Relaxed structures: Pm-3m Ni3Si(100) on Fm-3m TiN(100)

4 cells of Ni3Si(100) on 5 of TiN(100), with [001] along [01-3]; the film is strained by −3.2% and −3.2% in the plane and +3.0% along its normal. The learned potential PET-MAD placed the film on the substrate, for up to three pairs of terminations. DFT then relaxed up to 6 Å on each side of the interface, with the rest of the substrate held and the rest of the film rigid, and the same atoms of each slab alone.

The interface (30 N, 48 Ni, 16 Si and 30 Ti atoms), relaxed in r2SCAN+rVV10:
124
Lattice="2.9929 5.9858 0 -5.9858 2.9929 0 0 0 38.4" pbc="T T F"
N -5.984 2.993 6.571
N -2.991 2.993 6.571
N 0.001 2.993 6.571
N -2.991 5.985 6.571
N 0.001 5.985 6.571
Ti -1.496 1.494 6.753
Ti -4.489 4.487 6.753
Ti -1.496 4.487 6.753
Ti 1.497 4.487 6.753
Ti -1.496 7.48 6.753
N -1.497 1.495 8.734
N -4.49 4.488 8.734
N -1.497 4.488 8.734
N 1.496 4.488 8.734
N -1.497 7.481 8.734
Ti -2.995 2.991 8.754
Ti -0.002 2.991 8.754
Ti -2.995 5.984 8.754
Ti -0.002 5.984 8.754
Ti 2.991 5.984 8.754
Ti -1.499 1.496 10.834
Ti -4.492 4.489 10.834
Ti -1.499 4.489 10.834
Ti 1.494 4.489 10.834
Ti -1.499 7.482 10.834
N -2.993 2.992 10.864
N 0 2.992 10.864
N -2.993 5.984 10.864
N 0 5.985 10.864
N 2.992 5.984 10.864
N -1.499 7.483 12.935
Ti -0.002 0.002 12.964
N -1.499 1.496 12.956
Ti -2.995 2.993 12.964
Ti -0.003 2.993 12.974
N -4.49 4.491 12.957
N -1.501 4.489 12.957
N 1.493 4.492 12.957
Ti -2.996 5.987 12.964
Ti -0.003 5.986 12.964
N -0.002 0.003 15.11
Ti -1.508 1.496 15.065
N -2.995 2.993 15.11
N -0.003 2.995 15.101
Ti -4.491 4.482 15.065
Ti -1.502 4.501 15.065
Ti 1.503 4.493 15.065
N -2.997 5.989 15.11
N -0.005 5.987 15.109
Ti -1.5 7.484 15.051
N -1.5 7.485 17.073
N -1.488 1.494 17.169
Ti -5.971 2.993 17.243
Ti -2.999 2.976 17.24
Ti -0.005 2.997 17.178
N -4.487 4.505 17.17
N -1.507 4.48 17.168
N 1.48 4.499 17.17
Ti -2.994 6.005 17.241
Ti -0.021 5.992 17.239
Ni -1.218 1.653 19.116
Ni -1.363 4.214 19.115
Ni 1.197 4.358 19.116
Ni -4.643 4.792 19.117
Ni -3.441 2.814 19.579
Ni -2.568 6.196 19.582
Ni -0.207 6.437 19.577
Ni -2.811 8.557 19.584
Ni -0.01 3.01 20.969
Ni -3.006 4.505 21.174
Ni 1.482 6.004 21.174
Si -2.19 2.22 21.28
Si -5.208 3.824 21.283
Si -0.804 5.19 21.28
Si -3.817 6.796 21.283
Ni -1.506 7.5 21.303
Ni -0.706 1.502 22.973
Ni -3.783 3.04 23.023
Ni -1.521 3.705 22.972
Ni 0.681 4.521 22.973
Ni -4.489 5.311 22.973
Ni -2.227 5.975 23.021
Ni 0.017 6.782 23.023
Ni -3.034 8.219 23.021
Si -2.257 2.263 24.79
Ni -0.012 3.011 24.79
Si -5.25 3.76 24.79
Ni -3.005 4.508 24.79
Si -0.76 5.256 24.79
Ni 1.484 6.004 24.79
Si -3.753 6.752 24.79
Ni -1.508 7.501 24.79
Ni -0.76 1.515 26.572
Ni -3.753 3.011 26.572
Ni -1.508 3.76 26.572
Ni 0.736 4.508 26.572
Ni -4.501 5.256 26.572
Ni -2.257 6.004 26.572
Ni -0.012 6.752 26.572
Ni -3.005 8.249 26.572
Si -2.254 2.264 28.337
Ni -0.012 3.012 28.344
Si -5.247 3.761 28.337
Ni -3.005 4.509 28.344
Si -0.758 5.257 28.337
Ni 1.485 6.005 28.344
Si -3.751 6.754 28.337
Ni -1.508 7.502 28.344
Ni -0.76 1.517 30.126
Ni -3.753 3.013 30.126
Ni -1.509 3.761 30.127
Ni 0.736 4.51 30.126
Ni -4.502 5.258 30.127
Ni -2.257 6.006 30.126
Ni -0.013 6.754 30.127
Ni -3.006 8.251 30.127
Si -2.255 2.266 31.802
Si -5.248 3.762 31.802
Si -0.759 5.258 31.802
Si -3.752 6.755 31.802
Ni -0.012 3.013 31.944
Ni -3.005 4.51 31.944
Ni 1.485 6.006 31.944
Ni -1.508 7.503 31.944

The strained slab of Pm-3m Ni3Si(100) alone (48 Ni and 16 Si atoms), relaxed in r2SCAN+rVV10:
64
Lattice="2.9929 5.9858 0 -5.9858 2.9929 0 0 0 25.6" pbc="T T F"
Ni -0.368 1.323 6.511
Ni -4.156 3.217 6.51
Ni -1.712 3.369 6.511
Ni 0.334 4.713 6.51
Ni -4.308 5.66 6.511
Ni -1.865 5.812 6.511
Ni 0.182 7.156 6.511
Ni -3.209 7.858 6.511
Ni -0.016 3.019 8.249
Ni -3.009 4.514 8.249
Ni 1.48 6.01 8.249
Ni -1.513 7.508 8.249
Si -2.26 2.269 8.399
Si -5.254 3.767 8.399
Si -0.765 5.263 8.399
Si -3.757 6.758 8.399
Ni -0.779 1.529 10.094
Ni -3.742 3.01 10.095
Ni -1.505 3.781 10.094
Ni 0.747 4.507 10.095
Ni -4.513 5.248 10.094
Ni -2.276 6.018 10.094
Ni -0.024 6.744 10.094
Ni -3.002 8.27 10.094
Si -2.261 2.269 11.889
Ni -0.016 3.018 11.889
Si -5.254 3.766 11.889
Ni -3.009 4.514 11.889
Si -0.764 5.262 11.889
Ni 1.48 6.011 11.889
Si -3.757 6.759 11.889
Ni -1.513 7.507 11.889
Ni -0.764 1.521 13.671
Ni -3.757 3.018 13.671
Ni -1.513 3.766 13.671
Ni 0.732 4.514 13.671
Ni -4.505 5.262 13.671
Ni -2.261 6.011 13.671
Ni -0.016 6.759 13.671
Ni -3.009 8.255 13.671
Si -2.259 2.271 15.437
Ni -0.016 3.019 15.444
Si -5.251 3.767 15.437
Ni -3.009 4.515 15.444
Si -0.762 5.264 15.437
Ni 1.48 6.011 15.444
Si -3.755 6.76 15.437
Ni -1.512 7.508 15.444
Ni -0.764 1.523 17.225
Ni -3.757 3.02 17.225
Ni -1.513 3.768 17.226
Ni 0.732 4.516 17.225
Ni -4.506 5.264 17.226
Ni -2.261 6.013 17.225
Ni -0.017 6.761 17.226
Ni -3.01 8.257 17.226
Si -2.259 2.272 18.901
Si -5.252 3.768 18.901
Si -0.763 5.265 18.901
Si -3.756 6.761 18.901
Ni -0.016 3.02 19.043
Ni -3.009 4.516 19.043
Ni 1.481 6.013 19.043
Ni -1.512 7.509 19.043

The interface (30 N, 48 Ni, 16 Si and 30 Ti atoms), relaxed in r2SCAN+rVV10:
124
Lattice="2.9929 5.9858 0 -5.9858 2.9929 0 0 0 40.32" pbc="T T F"
N -5.984 2.993 7.405
N -2.991 2.993 7.405
N 0.001 2.993 7.405
N -2.991 5.985 7.405
N 0.001 5.985 7.405
Ti -1.496 1.494 7.588
Ti -4.489 4.487 7.588
Ti -1.496 4.487 7.588
Ti 1.497 4.487 7.588
Ti -1.496 7.48 7.588
N -1.497 1.495 9.569
Ti -2.995 2.991 9.589
Ti -0.002 2.991 9.589
N -4.49 4.488 9.569
N -1.497 4.488 9.569
N 1.496 4.488 9.569
Ti -2.995 5.984 9.589
Ti -0.002 5.984 9.589
Ti 2.991 5.984 9.589
N -1.497 7.481 9.569
Ti -1.499 1.496 11.669
N -2.993 2.992 11.699
N 0 2.992 11.699
Ti -4.492 4.489 11.669
Ti -1.499 4.489 11.669
Ti 1.494 4.489 11.669
N -2.993 5.984 11.699
N 0 5.985 11.699
N 2.992 5.984 11.699
Ti -1.499 7.482 11.669
Ti -0.001 0.003 13.805
N -1.497 1.497 13.772
Ti -2.992 2.992 13.808
Ti -0.001 2.993 13.807
N -4.489 4.488 13.796
N -1.5 4.489 13.796
N 1.495 4.488 13.772
Ti -2.997 5.985 13.809
Ti -0.002 5.982 13.805
N -1.498 7.481 13.773
N 0.002 0.002 15.939
Ti -1.503 1.491 15.888
N -0.001 2.992 15.939
Ti -4.483 4.494 15.91
Ti -1.506 4.484 15.91
Ti 1.501 4.493 15.888
N -0.004 5.982 15.939
Ti -1.497 7.481 15.9
N -2.996 2.994 15.956
N -2.992 5.983 15.956
N -1.484 1.49 17.936
N 1.482 4.494 17.936
N -1.497 7.482 17.918
Ti -0.002 0.009 18.037
Ti -0.001 2.992 18.011
Ti 0 5.976 18.037
Ti -2.996 2.934 18.062
N -4.482 4.513 18.063
N -1.505 4.464 18.065
Ti -2.991 6.043 18.061
Ni -1.384 4.199 20.025
Ni -4.598 4.775 20.021
Ni 0.082 6.618 20.553
Ni -3.07 8.35 20.553
Si -0.829 1.582 20.656
Si -3.644 2.814 20.704
Si 0.835 4.409 20.657
Si -2.336 6.167 20.704
Ni -2.991 4.492 22.14
Ni 0.003 2.995 22.201
Ni -5.223 3.761 22.331
Ni -0.757 5.222 22.332
Ni -2.222 2.24 22.374
Ni 1.499 5.988 22.433
Ni -3.757 6.744 22.374
Ni -1.493 7.484 22.373
Ni -1.498 3.732 24.095
Ni -4.481 5.251 24.094
Ni -0.019 6.74 24.141
Ni -2.967 8.23 24.141
Si -0.725 1.49 24.167
Si -3.739 3.024 24.153
Si 0.731 4.501 24.167
Si -2.24 5.959 24.153
Ni -2.241 2.247 25.913
Ni 0.003 2.995 25.913
Ni -5.234 3.744 25.913
Ni -2.99 4.492 25.913
Ni -0.745 5.24 25.913
Ni 1.5 5.988 25.913
Ni -3.738 6.736 25.913
Ni -1.493 7.485 25.913
Si -0.745 1.499 27.695
Si -3.738 2.995 27.695
Ni -1.493 3.744 27.695
Si 0.751 4.492 27.695
Ni -4.486 5.24 27.695
Si -2.241 5.988 27.695
Ni 0.003 6.736 27.695
Ni -2.99 8.233 27.695
Ni -2.243 2.248 29.462
Ni 0.002 2.996 29.463
Ni -5.236 3.744 29.462
Ni -2.991 4.492 29.463
Ni -0.746 5.241 29.462
Ni 1.498 5.989 29.463
Ni -3.739 6.737 29.462
Ni -1.494 7.485 29.463
Ni -1.495 3.745 31.225
Ni -4.488 5.242 31.225
Ni 0.001 6.738 31.225
Ni -2.991 8.235 31.225
Si -0.744 1.502 31.263
Si -3.737 2.998 31.263
Si 0.752 4.495 31.263
Si -2.241 5.991 31.263
Ni -2.243 2.25 32.939
Ni 0.001 2.998 32.939
Ni -5.236 3.747 32.939
Ni -2.992 4.495 32.939
Ni -0.746 5.243 32.939
Ni 1.497 5.991 32.939
Ni -3.739 6.74 32.939
Ni -1.496 7.488 32.939

The strained slab of Pm-3m Ni3Si(100) alone (48 Ni and 16 Si atoms), relaxed in r2SCAN+rVV10:
64
Lattice="2.9929 5.9858 0 -5.9858 2.9929 0 0 0 25.6" pbc="T T F"
Ni -1.489 3.743 6.544
Ni -4.482 5.24 6.544
Ni 0.007 6.736 6.544
Ni -2.986 8.233 6.544
Si -0.741 1.498 6.733
Si -3.734 2.995 6.733
Si 0.755 4.491 6.733
Si -2.237 5.988 6.733
Ni -2.237 2.247 8.391
Ni 0.007 2.995 8.391
Ni -5.23 3.743 8.391
Ni -2.986 4.491 8.391
Ni -0.741 5.239 8.391
Ni 1.504 5.988 8.391
Ni -3.734 6.736 8.391
Ni -1.489 7.484 8.391
Si -0.741 1.498 10.228
Si -3.734 2.995 10.228
Ni -1.489 3.743 10.173
Si 0.755 4.491 10.228
Ni -4.482 5.239 10.173
Si -2.237 5.988 10.228
Ni 0.007 6.736 10.173
Ni -2.986 8.232 10.173
Ni -2.238 2.246 11.973
Ni 0.007 2.995 11.973
Ni -5.23 3.743 11.973
Ni -2.986 4.491 11.973
Ni -0.741 5.239 11.973
Ni 1.504 5.988 11.973
Ni -3.734 6.736 11.973
Ni -1.489 7.484 11.973
Si -0.741 1.498 13.755
Si -3.734 2.995 13.755
Ni -1.489 3.743 13.755
Si 0.755 4.491 13.755
Ni -4.482 5.239 13.755
Si -2.238 5.988 13.755
Ni 0.007 6.736 13.755
Ni -2.986 8.232 13.755
Ni -2.239 2.247 15.522
Ni 0.006 2.995 15.523
Ni -5.232 3.744 15.522
Ni -2.987 4.492 15.523
Ni -0.742 5.24 15.522
Ni 1.502 5.988 15.523
Ni -3.735 6.737 15.522
Ni -1.49 7.485 15.523
Si -0.74 1.501 17.323
Si -3.733 2.997 17.323
Ni -1.491 3.745 17.285
Si 0.756 4.494 17.323
Ni -4.484 5.241 17.285
Si -2.237 5.99 17.323
Ni 0.005 6.738 17.285
Ni -2.988 8.234 17.285
Ni -2.239 2.249 18.999
Ni 0.005 2.998 18.999
Ni -5.232 3.746 18.999
Ni -2.988 4.494 18.999
Ni -0.742 5.242 18.999
Ni 1.501 5.991 18.999
Ni -3.735 6.739 18.999
Ni -1.492 7.487 18.999
